Relaxed structures from a DFT study of Si substituting for Mo at the coincidence interface of tetragonal MoSi2(110) with β-Si3N4(0001)

They can include metastable forms and reference structures, such as a clean host or a free molecule. Learned potentials proposed many of the starting structures, and made any amorphous part.

A slab (Mo17N32Si61), relaxed in r2SCAN with the first 23 atoms held:
110
Lattice="6.7653 3.9183 0 -6.7868 3.9183 0 0 0 36.77" pbc="T T F"
N -0.237 2.461 15.292
N -4.623 2.764 15.269
Si 3.913 4.116 15.349
N -2.154 6.42 15.278
Si 1.504 2.248 15.356
Si 1.093 5.274 15.412
N 2.167 3.876 15.477
N 2.047 1.276 16.677
Si -4.085 3.576 16.692
N 4.467 5.071 16.654
Si -1.153 2.476 16.771
N -2.33 3.887 16.775
N 0.05 5.395 16.824
Si -1.728 5.633 16.766
Si 1.743 1.267 18.424
Si 4.189 4.919 18.395
Si -0.14 4.968 18.615
Si -2.494 3.752 18.793
Mo 1.912 6.416 18.927
Mo -0.333 2.449 19.139
Si 2.005 3.74 19.099
Si 6.443 3.812 19.066
Mo -2.563 6.351 19.054
Si -5.319 3.891 5.35
N 2.216 3.845 6.46
Si 1.373 2.068 6.653
N -0.249 2.369 6.715
N -4.751 2.89 6.724
N -2.079 6.363 6.689
Si 3.888 3.807 6.918
Si 1.373 5.238 6.952
Si -1.259 2.429 8.027
N -2.328 3.856 8.041
Si -1.618 5.482 8.04
N 4.351 4.943 8.121
N 0.173 5.24 8.144
N 2.016 1.399 8.181
Si -4.064 3.728 8.154
N 2.183 3.862 9.55
Si 1.433 2.237 9.574
N -0.326 2.397 9.561
N -4.612 2.833 9.576
Si 3.956 4.038 9.595
Si 1.146 5.294 9.632
N -2.058 6.355 9.553
N 1.938 1.385 11.023
Si -1.3 2.438 10.995
Si -4.108 3.692 11.016
N -2.349 3.872 11.005
N 4.439 4.908 11.016
N 0.14 5.303 11.042
Si -1.627 5.487 11.001
N -0.309 2.427 12.442
N -4.623 2.831 12.445
N -2.105 6.364 12.439
Si 1.454 2.248 12.462
N 2.175 3.869 12.487
Si 3.94 4.059 12.462
Si 1.126 5.296 12.496
N 1.958 1.383 13.892
Si -1.288 2.448 13.892
Si -4.109 3.681 13.877
N -2.347 3.877 13.934
N 4.437 4.931 13.882
N 0.124 5.306 13.932
Si -1.637 5.503 13.889
Si -3.727 3.095 21.122
Si 3.069 1.779 21.21
Si 5.295 3.091 21.207
Si 0.799 5.724 21.198
Mo 0.807 0.475 21.292
Si -1.467 1.788 21.251
Si 0.805 3.095 21.253
Mo -1.462 4.404 21.27
Mo 3.049 4.415 21.295
Si -2.578 3.758 23.449
Si 1.932 1.135 23.497
Mo -0.33 2.446 23.523
Mo 4.189 2.445 23.532
Si 1.942 3.761 23.468
Si 6.459 3.756 23.469
Si -0.344 5.05 23.472
Si 4.177 5.055 23.504
Mo 1.928 6.362 23.509
Si -1.439 1.79 25.745
Si -3.724 3.103 25.73
Si 0.804 3.089 25.744
Si 0.799 5.723 25.732
Mo 0.811 0.487 25.759
Si 3.073 1.795 25.773
Si 5.318 3.095 25.773
Mo -1.454 4.4 25.771
Mo 3.056 4.41 25.776
Mo -0.313 2.429 28.003
Si -2.566 3.758 28.019
Si 1.946 3.766 28.024
Si -0.345 5.043 28.017
Si 4.167 5.051 28.02
Mo 1.915 6.38 28
Si 1.909 1.121 28.062
Mo 4.195 2.445 28.051
Si 6.48 3.769 28.069
Si -1.466 1.823 30.213
Si -3.7 3.07 30.211
Si 0.785 3.125 30.219
Mo -1.429 4.352 30.184
Mo 3.03 4.458 30.185
Si 0.815 5.685 30.213
Si 3.133 1.832 30.328
Si 5.255 3.058 30.329

A slab (Mo17N32Si61), relaxed in r2SCAN with the first 23 atoms held:
110
Lattice="6.7653 3.9183 0 -6.7868 3.9183 0 0 0 36.77" pbc="T T F"
N -0.237 2.461 15.292
N -4.623 2.764 15.269
Si 3.913 4.116 15.349
N -2.154 6.42 15.278
Si 1.504 2.248 15.356
Si 1.093 5.274 15.412
N 2.167 3.876 15.477
N 2.047 1.276 16.677
Si -4.085 3.576 16.692
N 4.467 5.071 16.654
Si -1.153 2.476 16.771
N -2.33 3.887 16.775
N 0.05 5.395 16.824
Si -1.728 5.633 16.766
Si 1.743 1.267 18.424
Si 4.189 4.919 18.395
Si -0.14 4.968 18.615
Si -2.494 3.752 18.793
Mo 1.912 6.416 18.927
Mo -0.333 2.449 19.139
Si 2.005 3.74 19.099
Si 6.443 3.812 19.066
Mo -2.563 6.351 19.054
Si -1.08 6.847 5.55
N 2.154 3.919 6.482
N -0.274 2.454 6.718
N -4.589 2.812 6.71
Si 3.937 4.05 6.679
Si 1.208 5.43 6.78
N -2.119 6.381 6.837
Si 1.314 2.486 6.968
N 2.022 1.442 8.138
Si -1.295 2.418 8.057
Si -4.11 3.677 8.055
N -2.351 3.839 8.089
N 4.407 4.918 8.118
N 0.123 5.276 8.145
Si -1.641 5.408 8.182
N 2.164 3.872 9.538
Si 1.441 2.247 9.609
N -0.323 2.39 9.57
N -4.637 2.867 9.565
Si 3.94 4.042 9.56
Si 1.135 5.325 9.591
N -2.105 6.344 9.592
N 1.947 1.386 11.029
Si -1.307 2.43 11.001
Si -4.109 3.686 11.001
N -2.347 3.867 11.02
N 4.428 4.902 11.003
N 0.138 5.311 11.032
Si -1.628 5.485 11.03
N -0.31 2.418 12.445
N -4.623 2.832 12.441
Si 1.454 2.249 12.468
N 2.171 3.869 12.487
Si 3.935 4.06 12.455
Si 1.124 5.3 12.485
N -2.108 6.365 12.455
N 1.959 1.382 13.894
Si -1.29 2.445 13.892
Si -4.109 3.678 13.872
N -2.346 3.876 13.939
N 4.433 4.931 13.881
N 0.126 5.306 13.931
Si -1.635 5.502 13.895
Si -3.727 3.095 21.123
Si 3.068 1.778 21.207
Si 5.297 3.09 21.205
Si 0.8 5.724 21.202
Mo 0.809 0.472 21.289
Si -1.467 1.789 21.251
Si 0.805 3.096 21.253
Mo -1.46 4.402 21.274
Mo 3.047 4.419 21.295
Si 1.933 1.135 23.491
Mo -0.324 2.437 23.523
Mo 4.187 2.448 23.516
Si -2.577 3.758 23.454
Si 1.943 3.76 23.468
Si 6.459 3.755 23.463
Si -0.345 5.05 23.478
Si 4.178 5.054 23.504
Mo 1.926 6.366 23.525
Si -1.447 1.805 25.745
Si 3.079 1.789 25.74
Si 0.796 3.104 25.744
Si 5.321 3.086 25.738
Mo 0.809 0.492 25.775
Si -3.718 3.096 25.764
Mo -1.457 4.405 25.756
Mo 3.063 4.399 25.776
Si 0.803 5.715 25.765
Si 1.92 1.132 28.019
Mo -0.333 2.462 28.004
Si 1.952 3.758 28.024
Si 6.465 3.765 28.022
Si 4.173 5.043 28.021
Mo -2.582 6.347 28.002
Mo 1.926 6.363 28.05
Si -2.555 3.77 28.066
Si -0.36 5.04 28.058
Mo 0.783 0.537 30.185
Si -1.432 1.765 30.218
Si 3.053 1.821 30.212
Si 0.818 3.068 30.215
Si 5.304 3.122 30.216
Mo 3.09 4.35 30.185
Si -3.777 3.057 30.328
Si 0.867 5.75 30.328
